Relaxed crystal structures

CsHg4P3 (P4/mmm), relaxed in r2SCAN:
{"group": "P4/mmm", "cell": {"a": 4.576, "c": 10.223}, "sites": [["Cs", "1a", 0, 0, 0], ["Hg", "4i", 0, 0.5, 0.3356], ["P", "1b", 0, 0, 0.5], ["P", "2h", 0.5, 0.5, 0.2073]]}

AgCd4P3 (P4/mmm), relaxed in r2SCAN:
{"group": "P4/mmm", "cell": {"a": 4.544, "c": 10.541}, "sites": [["Ag", "1c", 0.5, 0.5, 0], ["Cd", "4i", 0, 0.5, 0.3395], ["P", "1b", 0, 0, 0.5], ["P", "2h", 0.5, 0.5, 0.2245]]}

AgCd4P3 (I-4m2), relaxed in r2SCAN:
{"group": "I-4m2", "cell": {"a": 4.486, "c": 17.906}, "sites": [["Ag", "2c", 0, 0.5, 0.25], ["Cd", "4f", 0, 0.5, 0.0834], ["Cd", "4f", 0, 0.5, 0.8914], ["P", "2a", 0, 0, 0], ["P", "4e", 0, 0, 0.3266]]}

Cd4TlP3 (P4/mmm), relaxed in r2SCAN:
{"group": "P4/mmm", "cell": {"a": 4.389, "c": 10.162}, "sites": [["Tl", "1a", 0, 0, 0], ["Cd", "4i", 0, 0.5, 0.3294], ["P", "1b", 0, 0, 0.5], ["P", "2h", 0.5, 0.5, 0.1881]]}
